Relaxed point defects in TaSb3O8 (Pc)

Each is one defect in a periodic cell, named by the atoms that it adds and removes. Nearby atoms may have rearranged, and its site needn't be the most stable one. Unless it was free, the lattice is the bulk crystal's, which may come from another functional.

O in place of one Sb atom (O65Sb23Ta8, charge -4, atomic moments summing to 0.8 μB), loosely relaxed in r2SCAN:
96
Lattice="0 -11.0128 0 9.7919 -5.5064 -0.0052 0.0329 0 11.866" pbc="T T T"
Sb 2.46 -7.644 0.02
Sb 7.367 -7.617 0.042
Sb 2.536 -2.12 0.017
Sb 7.39 -13.122 0.064
Ta 4.816 -4.938 0.187
O 8.379 -14.683 0.673
O 3.909 -11.948 0.724
O 8.759 -11.904 0.719
O 3.5 -9.171 0.692
O 8.427 -9.134 0.722
O 8.704 -6.389 0.72
O 3.766 -6.412 0.826
O 3.483 -3.664 0.807
O 6.541 -13.215 1.888
O 0.843 -10.484 1.884
O 5.74 -10.462 1.896
O 1.61 -7.737 1.877
O 6.529 -7.746 1.919
O 0.832 -4.957 1.903
O 5.742 -4.958 1.9
O 1.658 -2.203 1.899
Sb 5.114 -12.215 2.939
Sb 2.233 -9.554 3.016
Sb 7.155 -9.531 2.984
Sb 0.24 -6.74 2.984
Sb 2.222 -3.994 3.01
Sb 0.256 -1.199 3.004
Sb 5.162 -6.824 3.128
Sb 7.142 -4.058 3.091
O 5.654 -14.12 4.05
O 6.544 -11.366 4.132
O 1.691 -11.336 4.113
O 0.808 -8.597 4.097
O 1.675 -5.88 4.135
O 6.629 -5.897 4.079
O 0.787 -3.11 4.118
O 5.734 -8.6 4.155
O 8.778 -15.88 5.225
O 8.42 -13.11 5.256
O 8.777 -10.397 5.34
O 3.888 -10.318 5.325
O 8.378 -7.637 5.304
O 3.823 -4.843 5.266
O 3.526 -2.079 5.29
O 3.577 -7.569 5.4
Sb 9.784 -14.372 5.933
Ta 7.354 -11.652 5.937
Sb 4.868 -3.342 5.897
Ta 2.51 -11.6 6.047
Sb 4.942 -8.848 6.033
Sb 9.773 -8.845 5.957
Ta 2.459 -6.093 5.968
Ta 7.427 -6.066 6.071
O 6.329 -4.505 6.342
O 5.948 -12.837 6.54
O 1.425 -10.01 6.536
O 1.039 -7.272 6.529
O 1.049 -1.793 6.543
O 6.387 -10.027 6.588
O 5.942 -7.251 6.636
O 1.435 -4.509 6.591
O 8.953 -14.292 7.693
O 8.279 -6.154 7.714
O 8.147 -11.58 7.825
O 3.218 -11.43 7.775
O 9.029 -8.836 7.829
O 4.03 -3.331 7.759
O 4.201 -8.737 7.867
O 3.253 -5.927 7.857
Sb 9.465 -12.803 8.851
Sb 2.818 -9.77 8.858
Sb 7.612 -9.771 8.879
O 5.934 -4.841 8.902
Sb 2.555 -4.071 8.931
Sb 9.565 -6.82 9.008
Sb 4.752 -6.53 9.052
Sb 5.597 -13.953 9.257
O 8.012 -13.372 10.073
O 4.134 -10.514 10.116
O 9 -10.524 10.117
O 3.382 -7.763 10.106
O 8.135 -7.818 10.056
O 9.087 -5.199 10.12
O 3.47 -2.532 10.113
O 3.85 -5.108 10.261
O 1.48 -11.656 11.306
O 6.316 -11.673 11.295
O 1.105 -8.87 11.267
O 6.072 -8.914 11.328
O 6.156 -6.221 11.32
O 1.405 -6.139 11.326
O 1.169 -3.377 11.301
O 5.916 -3.374 11.305
Ta 9.814 -15.88 11.794
Ta 4.928 -10.375 11.788
Ta 0.041 -4.861 11.839

One O vacancy (O63Sb24Ta8), loosely relaxed in r2SCAN:
95
Lattice="0 -11.0128 0 9.7919 -5.5064 -0.0052 0.0329 0 11.866" pbc="T T T"
Sb 7.381 -13.17 0.042
Ta 9.753 -10.325 0.025
Sb 2.483 -7.623 0.009
Sb 2.407 -2.05 0.019
Ta 4.759 -4.784 0.083
O 3.471 -9.216 0.643
O 8.351 -9.107 0.6
O 4.036 -6.542 0.579
O 8.408 -14.686 0.748
O 3.825 -11.977 0.736
O 8.732 -11.922 0.698
O 3.447 -3.663 0.693
O 8.956 -6.429 0.834
O 5.747 -5.067 1.837
O 6.5 -13.295 1.892
O 5.724 -10.533 1.879
O 0.905 -10.448 1.882
O 1.724 -7.69 1.919
O 0.758 -4.965 1.93
O 1.602 -2.219 1.893
O 6.543 -7.814 1.994
Sb 0.174 -1.147 2.857
Sb 5.111 -12.274 2.99
Sb 7.145 -9.559 2.967
Sb 2.288 -9.534 3.029
Sb 5.128 -6.853 3.027
Sb 0.232 -6.784 2.959
Sb 7.106 -4.059 2.988
Sb 2.163 -4.026 3.066
O 1.695 -11.378 4.113
O 6.562 -11.447 4.141
O 0.821 -8.663 4.129
O 0.764 -3.15 4.147
O 5.662 -3.184 4.104
O 5.708 -8.682 4.154
O 1.643 -5.902 4.154
O 6.529 -5.923 4.153
O 8.777 -10.464 5.346
O 3.851 -4.934 5.345
O 8.405 -13.224 5.387
O 3.87 -10.447 5.366
O 3.515 -7.701 5.397
O 8.354 -7.73 5.432
O 8.757 -4.945 5.365
O 3.487 -2.206 5.389
Ta 2.445 -11.695 5.9
Ta 7.367 -11.696 5.947
Ta 2.464 -6.186 5.945
Ta 7.362 -6.19 5.941
Sb 4.934 -8.952 5.976
Sb 0.036 -8.938 5.966
Sb 0.026 -3.443 5.966
Sb 4.919 -3.435 5.962
O 5.906 -12.867 6.588
O 1.442 -10.107 6.635
O 6.344 -10.118 6.624
O 1.021 -7.353 6.619
O 1.453 -4.604 6.647
O 6.319 -4.61 6.627
O 0.987 -1.831 6.587
O 5.878 -7.351 6.665
O 3.242 -11.588 7.827
O 8.183 -11.598 7.824
O 4.097 -8.859 7.849
O 9.047 -8.851 7.833
O 3.324 -6.08 7.83
O 8.154 -6.063 7.827
O 4.105 -3.322 7.846
O 9.031 -14.349 7.858
Sb 9.601 -7.049 8.847
Sb 4.688 -12.507 8.912
Sb 9.596 -12.523 8.912
Sb 2.643 -9.836 8.921
Sb 4.712 -7.113 8.868
Sb 2.734 -4.317 8.949
Sb 7.564 -4.261 8.906
Sb 7.596 -9.756 8.972
O 8.218 -7.965 9.974
O 3.233 -7.915 10.022
O 8.171 -13.43 10.061
O 4.093 -10.694 10.066
O 9.023 -10.667 10.09
O 4.207 -5.15 10.11
O 8.905 -5.166 10.146
O 3.31 -2.426 10.101
O 1.454 -11.566 11.186
O 6.021 -9.011 11.237
O 6.238 -11.785 11.274
O 1.078 -8.832 11.323
O 6.131 -3.585 11.324
O 1.104 -3.35 11.312
O 1.481 -6.069 11.36
Ta 0.035 -10.359 11.852
Ta 4.931 -10.394 11.859
Sb 7.315 -7.479 11.85
